Relaxed structures from a DFT study of atomic O adsorbed on Si-terminated PtSi(011) (axes b < a < c)

They can include metastable forms and reference structures, such as a clean host or a free molecule. Learned potentials proposed many of the starting structures, and made any amorphous part.

A slab (OPt48Si48), relaxed in rev-vdW-DF2 with the first 48 atoms held:
97
Lattice="13.2958 0 0 -5.9615 11.8844 0 0 0 22.5" pbc="T T F"
Si 6.135 1.099 6
Si 12.101 1.52 6
Si 1.321 4.07 6
Si 7.286 4.491 6
Si -3.494 7.041 6
Si 2.472 7.462 6
Si 4.988 10.012 6
Si -2.342 10.433 6
Pt 3.877 0.831 6.859
Pt 8.06 2.352 6.859
Pt -0.938 3.802 6.859
Pt 3.245 5.323 6.859
Pt 7.544 6.773 6.859
Pt -1.569 8.294 6.859
Pt 2.729 9.744 6.859
Pt 6.912 11.265 6.859
Pt 10.164 0.376 7.21
Pt 1.167 1.826 7.21
Pt 5.35 3.347 7.21
Pt 9.648 4.797 7.21
Pt 0.535 6.318 7.21
Pt 4.834 7.768 7.21
Pt -4.279 9.289 7.21
Pt 0.019 10.739 7.21
Si 7.906 0.108 8.069
Si 10.422 2.658 8.069
Si 3.091 3.079 8.069
Si 5.607 5.629 8.069
Si -1.723 6.051 8.069
Si 0.793 8.601 8.069
Si 6.758 9.022 8.069
Si -4.021 11.572 8.069
Si 4.608 0.151 9.099
Si 7.124 2.701 9.099
Si -0.206 3.122 9.099
Si 2.31 5.672 9.099
Si 8.275 6.093 9.099
Si -2.505 8.643 9.099
Si 3.461 9.065 9.099
Si 5.977 11.615 9.099
Pt 0.567 0.984 9.958
Pt 4.866 2.433 9.958
Pt 9.049 3.955 9.958
Pt 0.051 5.405 9.958
Pt 4.234 6.926 9.958
Pt 8.533 8.376 9.958
Pt -0.58 9.897 9.958
Pt 3.719 11.347 9.958
Pt 6.953 0.473 10.259
Pt 11.175 1.968 10.264
Pt 2.137 3.445 10.272
Pt 6.362 4.94 10.255
Pt -2.676 6.413 10.267
Pt 1.544 7.912 10.264
Pt 5.806 9.385 10.263
Pt -3.273 10.873 10.253
Si 2.85 1.293 11.1
Si 8.942 1.64 11.118
Si -1.967 4.27 11.119
Si 4.135 4.611 11.119
Si 6.515 7.244 11.117
Si -0.686 7.58 11.119
Si 1.698 10.216 11.116
Si 7.794 10.554 11.123
Si -0.434 1.219 12.288
Si 5.531 1.651 12.306
Si 8.046 4.197 12.295
Si 0.734 4.601 12.287
Si 3.24 7.175 12.283
Si 9.21 7.579 12.284
Si -1.581 10.133 12.285
Si 4.387 10.56 12.29
Pt 10.537 0.985 13.042
Pt 5.713 3.956 13.037
Pt 10.036 5.392 13.046
Pt 0.913 6.911 13.04
Pt -3.905 9.884 13.034
Pt 0.403 11.341 13.036
Pt 1.557 2.404 13.064
Pt 5.218 8.377 13.053
Pt 3.584 0.432 13.163
Pt 7.84 1.901 13.199
Pt -1.221 3.398 13.197
Pt 3.032 4.886 13.201
Pt 7.256 6.374 13.193
Pt -1.786 7.838 13.203
Pt 2.43 9.339 13.192
Pt 6.688 10.809 13.208
Si 1.305 0.165 14.105
Si 9.784 3.141 14.15
Si 4.968 6.114 14.118
Si 0.152 9.081 14.146
Si 3.772 2.757 14.248
Si -0.985 5.684 14.161
Si 7.487 8.658 14.168
Si 2.661 11.631 14.166
O 4.057 2.478 15.744

A slab (OPt48Si48), relaxed in rev-vdW-DF2 with the first 48 atoms held:
97
Lattice="13.2958 0 0 -5.9615 11.8844 0 0 0 22.5" pbc="T T F"
Si 6.135 1.099 6
Si 12.101 1.52 6
Si 1.321 4.07 6
Si 7.286 4.491 6
Si -3.494 7.041 6
Si 2.472 7.462 6
Si 4.988 10.012 6
Si -2.342 10.433 6
Pt 3.877 0.831 6.859
Pt 8.06 2.352 6.859
Pt -0.938 3.802 6.859
Pt 3.245 5.323 6.859
Pt 7.544 6.773 6.859
Pt -1.569 8.294 6.859
Pt 2.729 9.744 6.859
Pt 6.912 11.265 6.859
Pt 10.164 0.376 7.21
Pt 1.167 1.826 7.21
Pt 5.35 3.347 7.21
Pt 9.648 4.797 7.21
Pt 0.535 6.318 7.21
Pt 4.834 7.768 7.21
Pt -4.279 9.289 7.21
Pt 0.019 10.739 7.21
Si 7.906 0.108 8.069
Si 10.422 2.658 8.069
Si 3.091 3.079 8.069
Si 5.607 5.629 8.069
Si -1.723 6.051 8.069
Si 0.793 8.601 8.069
Si 6.758 9.022 8.069
Si -4.021 11.572 8.069
Si 4.608 0.151 9.099
Si 7.124 2.701 9.099
Si -0.206 3.122 9.099
Si 2.31 5.672 9.099
Si 8.275 6.093 9.099
Si -2.505 8.643 9.099
Si 3.461 9.065 9.099
Si 5.977 11.615 9.099
Pt 0.567 0.984 9.958
Pt 4.866 2.433 9.958
Pt 9.049 3.955 9.958
Pt 0.051 5.405 9.958
Pt 4.234 6.926 9.958
Pt 8.533 8.376 9.958
Pt -0.58 9.897 9.958
Pt 3.719 11.347 9.958
Pt 2.142 3.446 10.232
Pt 6.959 0.47 10.264
Pt 11.183 1.964 10.252
Pt 6.359 4.934 10.264
Pt -2.675 6.402 10.258
Pt 1.545 7.91 10.265
Pt 5.796 9.386 10.275
Pt -3.258 10.894 10.251
Si 2.794 1.305 11.145
Si 8.958 1.635 11.111
Si -1.967 4.254 11.111
Si 4.126 4.608 11.121
Si 6.507 7.23 11.112
Si -0.689 7.584 11.116
Si 1.704 10.209 11.123
Si 7.777 10.608 11.085
Si 5.532 1.618 12.3
Si 8.039 4.168 12.289
Si 0.71 4.646 12.286
Si 3.232 7.159 12.286
Si 9.211 7.53 12.273
Si -1.578 10.137 12.269
Si 4.382 10.528 12.283
Si -0.325 1.179 12.463
Pt -3.945 9.866 12.907
Pt 10.563 0.959 13.024
Pt 1.564 2.515 12.96
Pt 10.02 5.372 13.04
Pt 0.415 11.314 13.04
Pt 5.717 3.924 13.051
Pt 0.903 6.937 13.056
Pt 5.205 8.324 13.076
Pt 3.591 0.432 13.153
Pt 7.845 1.871 13.185
Pt -1.241 3.388 13.188
Pt 3.035 4.91 13.204
Pt 7.238 6.347 13.226
Pt -1.797 7.84 13.196
Pt 2.445 9.33 13.206
Pt 6.665 10.8 13.159
Si 7.447 8.627 14.048
Si 3.725 2.679 14.075
Si -1.005 5.676 14.149
Si 9.79 3.097 14.155
Si 4.954 6.09 14.179
Si 0.146 9.091 14.155
Si 2.689 11.62 14.163
Si -4.809 10.728 15.042
O 7.923 9.163 15.559

A slab (OPt48Si48), relaxed in rev-vdW-DF2 with the first 48 atoms held:
97
Lattice="13.2958 0 0 -5.9615 11.8844 0 0 0 22.5" pbc="T T F"
Si 6.135 1.099 6
Si 12.101 1.52 6
Si 1.321 4.07 6
Si 7.286 4.491 6
Si -3.494 7.041 6
Si 2.472 7.462 6
Si 4.988 10.012 6
Si -2.342 10.433 6
Pt 3.877 0.831 6.859
Pt 8.06 2.352 6.859
Pt -0.938 3.802 6.859
Pt 3.245 5.323 6.859
Pt 7.544 6.773 6.859
Pt -1.569 8.294 6.859
Pt 2.729 9.744 6.859
Pt 6.912 11.265 6.859
Pt 10.164 0.376 7.21
Pt 1.167 1.826 7.21
Pt 5.35 3.347 7.21
Pt 9.648 4.797 7.21
Pt 0.535 6.318 7.21
Pt 4.834 7.768 7.21
Pt -4.279 9.289 7.21
Pt 0.019 10.739 7.21
Si 7.906 0.108 8.069
Si 10.422 2.658 8.069
Si 3.091 3.079 8.069
Si 5.607 5.629 8.069
Si -1.723 6.051 8.069
Si 0.793 8.601 8.069
Si 6.758 9.022 8.069
Si -4.021 11.572 8.069
Si 4.608 0.151 9.099
Si 7.124 2.701 9.099
Si -0.206 3.122 9.099
Si 2.31 5.672 9.099
Si 8.275 6.093 9.099
Si -2.505 8.643 9.099
Si 3.461 9.065 9.099
Si 5.977 11.615 9.099
Pt 0.567 0.984 9.958
Pt 4.866 2.433 9.958
Pt 9.049 3.955 9.958
Pt 0.051 5.405 9.958
Pt 4.234 6.926 9.958
Pt 8.533 8.376 9.958
Pt -0.58 9.897 9.958
Pt 3.719 11.347 9.958
Pt 6.951 0.481 10.256
Pt 11.203 1.959 10.253
Pt 2.133 3.44 10.264
Pt 6.354 4.944 10.255
Pt -2.683 6.415 10.281
Pt 1.537 7.915 10.259
Pt 5.797 9.393 10.253
Pt -3.276 10.883 10.266
Si 2.839 1.302 11.117
Si 8.975 1.607 11.086
Si -1.957 4.275 11.1
Si 4.122 4.607 11.115
Si 6.504 7.253 11.115
Si -0.692 7.586 11.131
Si 1.72 10.234 11.134
Si 7.776 10.556 11.113
Si -0.458 1.242 12.281
Si 5.493 1.616 12.281
Si 8.024 4.217 12.271
Si 0.721 4.62 12.271
Si 3.229 7.139 12.278
Si 9.193 7.59 12.294
Si -1.626 10.14 12.287
Si 4.271 10.599 12.435
Pt 0.361 11.28 12.944
Pt 10.517 1.007 13.043
Pt 1.516 2.43 13.043
Pt 5.705 3.934 13.027
Pt 0.883 6.893 13.046
Pt 5.212 8.374 13.032
Pt -3.949 9.905 13.036
Pt 7.809 1.903 13.089
Pt 10.003 5.399 13.114
Pt 2.435 9.247 13.122
Pt 3.533 0.429 13.203
Pt -1.219 3.44 13.197
Pt 3.017 4.857 13.202
Pt 7.236 6.37 13.193
Pt -1.809 7.851 13.215
Pt 6.649 10.839 13.183
Si 9.801 3.168 14.045
Si 4.957 6.106 14.136
Si 0.199 9.12 14.055
Si 1.252 0.177 14.167
Si 3.796 2.704 14.16
Si -0.988 5.699 14.163
Si 7.443 8.681 14.155
Si 9.012 0.965 15.098
O 9.414 2.594 15.566
